Relaxed structures from a DFT study of acetone adsorbed on bare RuAl(110)

They can include metastable forms and reference structures, such as a clean host or a free molecule. Learned potentials proposed many of the starting structures, and made any amorphous part.

A slab (Al32C3H6ORu32), relaxed in r2SCAN+rVV10 with the first 32 atoms held:
74
Lattice="11.9071 0 0 -5.9535 8.4196 0 0 0 27" pbc="T T F"
Al 1.488 0 5
Al 4.465 0 5
Al 7.442 0 5
Al 10.419 0 5
Ru 0 2.105 5
Ru 2.977 2.105 5
Ru 5.954 2.105 5
Ru 8.93 2.105 5
Al -1.488 4.21 5
Al 1.488 4.21 5
Al 4.465 4.21 5
Al 7.442 4.21 5
Ru -2.977 6.315 5
Ru 0 6.315 5
Ru 2.977 6.315 5
Ru 5.954 6.315 5
Ru 0 0 7.105
Ru 2.977 0 7.105
Ru 5.954 0 7.105
Ru 8.93 0 7.105
Al -1.488 2.105 7.105
Al 1.488 2.105 7.105
Al 4.465 2.105 7.105
Al 7.442 2.105 7.105
Ru -2.977 4.21 7.105
Ru 0 4.21 7.105
Ru 2.977 4.21 7.105
Ru 5.954 4.21 7.105
Al -4.465 6.315 7.105
Al -1.488 6.315 7.105
Al 1.488 6.315 7.105
Al 4.465 6.315 7.105
Al 7.44 0.001 9.175
Al 10.416 0.015 9.189
Ru -0.002 2.109 9.187
Ru 2.971 2.101 9.181
Ru 5.961 2.116 9.198
Ru 8.931 2.11 9.189
Al -1.487 4.21 9.203
Al 1.498 4.211 9.191
Al 4.437 4.204 9.189
Al 7.442 4.215 9.202
Ru -2.969 6.311 9.185
Ru 0.002 6.313 9.192
Ru 2.984 6.318 9.22
Ru 5.93 6.309 9.232
Al -4.462 8.411 9.172
Al -1.486 8.416 9.179
Al 4.464 2.026 11.223
Al -4.453 6.296 11.244
Ru 0.046 0.059 11.274
Ru 8.888 0.072 11.281
Al -1.48 2.132 11.297
Al 1.526 2.121 11.275
Al 7.411 2.134 11.304
Ru 0.04 4.199 11.283
Ru 2.99 4.152 11.333
Ru 8.921 4.197 11.289
Al -1.482 6.279 11.307
Al 1.5 6.315 11.284
Al 4.449 6.515 11.322
Ru -2.988 8.393 11.277
Ru 0.012 8.396 11.272
Ru 5.905 4.184 11.399
O 4.447 5.214 12.667
C 5.463 4.599 13.437
H 6.486 6.504 13.68
H 4.172 2.893 13.775
C 6.269 5.591 14.239
C 4.936 3.476 14.292
H 7.215 5.141 14.544
H 5.747 2.805 14.576
H 5.715 5.876 15.143
H 4.49 3.886 15.208

A slab (Al32C3H6ORu32), relaxed in r2SCAN+rVV10 with the first 32 atoms held:
74
Lattice="11.9071 0 0 -5.9535 8.4196 0 0 0 27" pbc="T T F"
Al 1.488 0 5
Al 4.465 0 5
Al 7.442 0 5
Al 10.419 0 5
Ru 0 2.105 5
Ru 2.977 2.105 5
Ru 5.954 2.105 5
Ru 8.93 2.105 5
Al -1.488 4.21 5
Al 1.488 4.21 5
Al 4.465 4.21 5
Al 7.442 4.21 5
Ru -2.977 6.315 5
Ru 0 6.315 5
Ru 2.977 6.315 5
Ru 5.954 6.315 5
Ru 0 0 7.105
Ru 2.977 0 7.105
Ru 5.954 0 7.105
Ru 8.93 0 7.105
Al -1.488 2.105 7.105
Al 1.488 2.105 7.105
Al 4.465 2.105 7.105
Al 7.442 2.105 7.105
Ru -2.977 4.21 7.105
Ru 0 4.21 7.105
Ru 2.977 4.21 7.105
Ru 5.954 4.21 7.105
Al -4.465 6.315 7.105
Al -1.488 6.315 7.105
Al 1.488 6.315 7.105
Al 4.465 6.315 7.105
Al 1.486 -0.001 9.181
Al 4.468 0.001 9.186
Al 7.44 0 9.181
Ru -0.001 2.112 9.194
Ru 2.97 2.111 9.187
Ru 5.958 2.115 9.191
Ru 8.933 2.107 9.19
Al -1.496 4.21 9.185
Al 1.508 4.208 9.206
Al 4.456 4.209 9.237
Al 7.438 4.211 9.22
Ru -2.973 6.314 9.189
Ru 0 6.305 9.194
Ru 2.97 6.306 9.187
Ru 5.956 6.305 9.19
Al 4.467 8.418 9.185
Al 4.456 2.062 11.226
Al 4.452 6.354 11.225
Ru 0.014 0.009 11.284
Ru 8.918 0.017 11.276
Al 1.498 2.115 11.277
Al 7.443 2.124 11.275
Al 10.421 2.099 11.295
Ru -2.947 4.21 11.301
Ru -0.009 4.209 11.262
Al -1.484 6.321 11.294
Al 1.499 6.304 11.281
Al 7.443 6.293 11.271
Ru -2.992 8.402 11.279
Ru 0.015 8.408 11.28
Ru 2.998 4.206 11.425
Ru 5.932 4.21 11.369
H 5.672 3.303 13.341
H 5.691 5.115 13.331
O 3.146 4.231 13.585
C 5.493 4.213 13.97
C 4.079 4.235 14.396
H 6.214 4.209 14.784
C 3.772 4.272 15.857
H 2.698 4.284 16.02
H 4.23 5.159 16.305
H 4.22 3.406 16.353

A slab (Al32C3H6ORu32), relaxed in rev-vdW-DF2 with the first 32 atoms held:
74
Lattice="11.9714 0 0 -5.9857 8.465 0 0 0 27.1458" pbc="T T F"
Al 1.496 0 5.027
Al 4.489 0 5.027
Al 7.482 0 5.027
Al 10.475 0 5.027
Ru 0 2.116 5.027
Ru 2.993 2.116 5.027
Ru 5.986 2.116 5.027
Ru 8.978 2.116 5.027
Al -1.496 4.233 5.027
Al 1.496 4.233 5.027
Al 4.489 4.233 5.027
Al 7.482 4.233 5.027
Ru -2.993 6.349 5.027
Ru 0 6.349 5.027
Ru 2.993 6.349 5.027
Ru 5.986 6.349 5.027
Ru 0 0 7.143
Ru 2.993 0 7.143
Ru 5.986 0 7.143
Ru 8.978 0 7.143
Al -1.496 2.116 7.143
Al 1.496 2.116 7.143
Al 4.489 2.116 7.143
Al 7.482 2.116 7.143
Ru -2.993 4.233 7.143
Ru 0 4.233 7.143
Ru 2.993 4.233 7.143
Ru 5.986 4.233 7.143
Al -4.489 6.349 7.143
Al -1.496 6.349 7.143
Al 1.496 6.349 7.143
Al 4.489 6.349 7.143
Al 1.489 0.007 9.214
Al 4.496 0.009 9.211
Ru -0.004 2.116 9.25
Ru 5.991 2.116 9.248
Ru 8.979 2.118 9.246
Al -1.5 4.231 9.239
Al 1.472 4.237 9.213
Al 4.514 4.235 9.214
Al 7.485 4.231 9.239
Ru 5.994 6.349 9.234
Ru -2.991 6.35 9.249
Ru -0.009 6.351 9.233
Al 1.504 8.464 9.233
Al 4.483 8.463 9.234
Ru 2.992 2.132 9.298
Ru 2.992 6.334 9.261
Ru 0.026 0.006 11.328
Ru 5.962 0.004 11.324
Ru 8.975 0.004 11.337
Ru 0.013 4.185 11.32
Ru 5.971 4.192 11.324
Ru 8.978 4.209 11.337
Ru 2.996 4.345 11.33
Al 1.458 6.377 11.34
Al 4.523 6.386 11.338
Ru -2.988 8.338 11.28
Al 1.53 2.065 11.415
Al 4.461 2.064 11.41
Al 7.48 2.099 11.389
Al 10.473 2.094 11.392
Al -1.458 6.284 11.382
Al 7.449 6.29 11.378
O 3.004 2.657 12.736
C 3.014 3.909 13.406
H 0.843 3.957 13.611
H 5.191 3.95 13.574
C 4.285 4.146 14.188
C 1.758 4.154 14.209
H 1.722 5.199 14.549
H 4.329 5.187 14.536
H 1.731 3.494 15.096
H 4.328 3.478 15.069

A slab (Al32C3H6ORu32), relaxed in vdW-DF2 with the first 32 atoms held:
74
Lattice="12.2309 0 0 -6.1155 8.6486 0 0 0 27.7344" pbc="T T F"
Al 1.528 0 5.136
Al 4.586 0 5.136
Al 7.644 0 5.136
Al 10.702 0 5.136
Ru 0 2.162 5.136
Ru 3.058 2.162 5.136
Ru 6.116 2.162 5.136
Ru 9.173 2.162 5.136
Al -1.529 4.324 5.136
Al 1.529 4.324 5.136
Al 4.586 4.324 5.136
Al 7.644 4.324 5.136
Ru -3.058 6.487 5.136
Ru 0 6.487 5.136
Ru 3.058 6.487 5.136
Ru 6.116 6.487 5.136
Ru 0 0 7.298
Ru 3.058 0 7.298
Ru 6.116 0 7.298
Ru 9.173 0 7.298
Al -1.528 2.162 7.298
Al 1.529 2.162 7.298
Al 4.586 2.162 7.298
Al 7.644 2.162 7.298
Ru -3.058 4.324 7.298
Ru 0 4.324 7.298
Ru 3.058 4.324 7.298
Ru 6.116 4.324 7.298
Al -4.586 6.487 7.298
Al -1.528 6.487 7.298
Al 1.529 6.487 7.298
Al 4.586 6.487 7.298
Al 1.52 0.012 9.412
Al 4.596 0.014 9.409
Al 7.647 0.001 9.433
Al 10.7 0.001 9.433
Ru -0.003 2.167 9.444
Ru 6.119 2.166 9.442
Ru 9.174 2.16 9.438
Al -1.538 4.323 9.434
Al 1.515 4.336 9.414
Al 4.602 4.335 9.414
Al 7.653 4.322 9.433
Ru -3.056 6.488 9.443
Ru -0.01 6.488 9.428
Ru 6.124 6.486 9.429
Ru 3.058 2.188 9.513
Ru 3.057 6.48 9.462
Ru -3.051 8.494 11.524
Ru 0.025 0.007 11.581
Ru 6.089 0.005 11.58
Al 7.652 2.134 11.626
Al 10.69 2.131 11.63
Ru 0.008 4.258 11.551
Ru 6.108 4.264 11.553
Ru 9.171 4.298 11.589
Ru 3.06 4.478 11.629
Al -1.481 6.405 11.623
Al 7.602 6.416 11.619
Al 1.473 6.514 11.579
Al 4.637 6.522 11.578
Ru 3.055 8.644 11.586
Al 1.572 2.085 11.673
Al 4.548 2.089 11.669
O 3.062 2.698 13.01
C 3.063 3.933 13.752
H 0.885 3.973 13.997
H 5.242 3.969 13.992
C 1.799 4.135 14.579
C 4.33 4.133 14.576
H 1.773 5.152 14.974
H 4.359 5.151 14.97
H 1.79 3.436 15.427
H 4.34 3.435 15.425
